Relaxed surfaces of Ba3La4O9 (R3)

Miller indices refer to the conventional cell with roughly a = 6.4 Å, c = 27.2 Å. A slab's termination, or an adsorbate's site, needn't be the most stable one. Unless it was free, the lattice is the bulk crystal's, which may come from another functional.

A (10-17) slab (24 Ba, 32 La and 72 O atoms), relaxed in r2SCAN with the first 52 atoms held:
128
Lattice="12.729 0 0 -3.1822 15.7112 0 0 0 28.465" pbc="T T F"
O -0.678 4.947 12.225
O 5.687 4.947 12.225
Ba 0 11.699 12.376
Ba 6.364 11.699 12.376
La 0 7.157 12.452
La 6.364 7.157 12.452
La 0 2.568 12.595
La 6.364 2.568 12.595
O 0.61 0.279 12.699
O 6.974 0.279 12.699
La 3.182 13.675 12.759
La 9.547 13.675 12.759
La 3.182 9.06 12.938
La 9.547 9.06 12.938
Ba 3.182 0.044 12.993
Ba 9.547 0.044 12.993
Ba 3.182 4.513 13.021
Ba 9.547 4.513 13.021
O 2.588 11.329 12.985
O 8.953 11.329 12.985
O 2.018 6.848 13.559
O 8.383 6.848 13.559
O 4.489 2.073 13.958
O 10.854 2.073 13.958
O -1.341 7.808 14.233
O 5.024 7.808 14.233
O -1.335 13.106 14.232
O 5.029 13.106 14.232
O 1.266 2.938 14.565
O 7.63 2.938 14.565
O 1.929 13.948 14.823
O 8.294 13.948 14.823
O 2.505 9.459 15.391
O 8.869 9.459 15.391
Ba 0 0.5 15.542
Ba 6.364 0.5 15.542
La 3.182 11.669 15.618
La 9.547 11.669 15.618
La 3.182 7.079 15.761
La 9.547 7.079 15.761
La 3.182 2.476 15.924
La 9.547 2.476 15.924
O 3.792 4.791 15.865
O 10.157 4.791 15.865
La 0 13.572 16.104
La 6.364 13.572 16.104
O 2.588 0.13 16.151
O 8.953 0.13 16.151
Ba 0 4.556 16.159
Ba 6.364 4.556 16.159
Ba 0 9.025 16.187
Ba 6.364 9.025 16.187
O 4.774 4.332 8.435
Ba 3.647 6.574 8.417
O 4.168 9.138 8.608
O 1.88 4.679 8.666
O 10.475 9.363 8.679
O 8.65 13.811 8.701
O 8.765 4.622 8.973
O 2.715 0.366 9.168
O 8.843 0.328 9.268
La 3.27 2.759 9.33
Ba 9.48 7.181 9.379
La 6.541 13.771 9.428
La 9.528 2.515 9.486
La 0.009 13.813 9.532
La -0.225 9.228 9.593
La 6.172 9.17 9.569
O 0.577 11.527 9.646
Ba 0.168 0.048 9.741
Ba 9.41 11.467 9.677
La 6.509 4.552 9.77
O 6.808 11.423 9.795
La 0.077 4.641 9.851
O 6.036 6.795 9.878
Ba 6.472 0.044 9.977
O -0.682 6.86 9.993
Ba 3.124 10.982 9.976
O 11.721 2.477 10.201
O 5.308 2.32 10.454
O 4.356 13.324 10.715
O -1.698 13.393 10.884
O 1.864 3.298 11.204
O 8.101 8.562 11.193
O 1.59 8.797 11.291
O 8.402 2.9 11.384
O 1.263 14.185 11.373
O 5.1 9.415 11.639
O 7.524 14.052 11.551
O -1.272 9.473 11.678
O 5.19 11.316 16.812
O -1.323 11.276 16.931
O 1.255 6.642 17.145
O 11.577 2.225 17.274
O 7.685 6.612 17.308
O 1.599 12.163 17.257
O 5.074 1.893 17.364
O 8.188 12.108 17.448
O 4.613 7.426 17.732
O 10.772 7.406 17.826
O 8.36 2.735 18.035
O 2.062 2.535 18.333
Ba 9.658 5.003 18.544
O -0.778 13.99 18.53
La 3.249 0.427 18.606
Ba 9.519 9.654 18.582
O 5.917 13.923 18.598
La 9.623 0.468 18.721
Ba 3.258 5.058 18.773
O 0.484 9.363 18.839
O 6.926 9.265 18.979
La 6.063 11.515 18.953
La -0.119 11.605 18.966
La 6.329 6.994 19.066
Ba 3.041 9.283 19.056
La -0.058 2.465 19.218
O -0.638 4.698 19.181
O 5.858 4.688 19.214
La 0.185 7.017 19.174
Ba 9.48 13.579 19.243
La 6.406 2.272 19.279
O 11.805 0.386 19.62
O 5.02 0.336 19.837
O -2.154 11.454 19.915
O 2.279 6.98 19.987
O 4.121 11.524 19.966
Ba 3.579 14.108 20.027
O 7.92 0.659 20.077

A (01-15) slab (18 Ba, 24 La and 54 O atoms), relaxed in r2SCAN with the first 34 atoms held:
96
Lattice="12.729 0 0 3.1822 12.8774 0 0 0 27.3878" pbc="T T F"
Ba 6.364 8.946 11.763
Ba 12.729 8.946 11.763
O 5.029 1.184 12.268
O 11.394 1.184 12.268
O 2.505 9.651 12.334
O 8.869 9.651 12.334
La 3.182 12.135 12.387
La 9.547 12.135 12.387
O 1.929 0.45 12.99
O 8.294 0.45 12.99
La 3.182 2.529 13.095
La 9.547 2.529 13.095
O 4.489 4.536 13.057
O 10.854 4.536 13.057
O 1.266 3.782 13.797
O 7.63 3.782 13.797
La 6.364 5.787 13.79
La 12.729 5.787 13.79
O 5.2 7.994 13.961
O 11.565 7.994 13.961
La 3.182 9.027 14.466
La 9.547 9.027 14.466
O 8.953 11.677 14.61
O 15.317 11.677 14.61
O 1.842 7.157 14.784
O 8.206 7.157 14.784
Ba 6.364 1.921 15.098
Ba 12.729 1.921 15.098
Ba 6.364 12.21 15.084
Ba 12.729 12.21 15.084
O 3.792 2.168 15.383
O 10.157 2.168 15.383
Ba 3.182 5.014 15.625
Ba 9.547 5.014 15.625
Ba 12.556 0.089 8.167
O 10.437 1.168 8.585
O 2.1 0.943 8.657
La 2.955 3.21 8.69
La 9.521 3.318 8.756
O 1.36 4.643 8.979
O 7.833 4.721 9.146
La 6.325 6.431 9.223
La 12.66 6.47 9.266
O 4.68 4.6 9.389
O 11.037 4.701 9.604
O 7.852 8.146 9.702
O 14.186 8.153 9.693
La 9.468 9.718 9.934
La 3.156 9.556 10.029
O 4.631 7.843 10.116
O 10.995 7.937 10.106
O 14.801 11.783 10.157
O 8.189 11.693 10.348
La 3.139 0.043 10.602
La 9.625 0.094 10.579
O 8.854 2.393 10.738
O 2.664 2.699 10.84
O 11.301 11.166 10.868
O 4.894 11.11 10.958
Ba 6.323 3.363 11.091
Ba 12.73 3.376 11.131
Ba 3.158 5.914 11.121
Ba 9.448 6.14 11.17
O 6.743 6.11 11.559
O 13.183 6.09 11.558
O 11.952 5.721 16.23
O 5.6 5.818 16.2
La 12.766 8.122 16.189
La 6.386 8.16 16.159
O 4.987 10.089 16.31
O 11.363 10.003 16.389
O 7.878 0.455 16.808
O 8.25 9.452 16.841
O 14.61 9.465 16.869
La 3.156 11.508 16.966
La 9.478 11.607 17.065
O 1.18 0.689 17.187
La 3.285 2 17.587
La 9.428 2.019 17.585
O 1.688 3.915 17.635
O 8.192 4.033 17.591
O 7.383 12.634 17.568
O 14.015 12.831 18.046
La 12.607 5.021 18.219
La 6.264 5.108 18.2
O 4.79 3.547 18.307
O 12.405 7.583 18.487
O 5.885 7.721 18.481
Ba 9.821 8.29 18.509
O 11.351 3.112 18.631
Ba 3.397 8.351 18.671
Ba 6.358 10.577 18.713
Ba 12.641 10.647 18.688
O 10.177 10.513 19.105
O 3.841 10.663 19.124
Ba 12.626 1.154 19.273
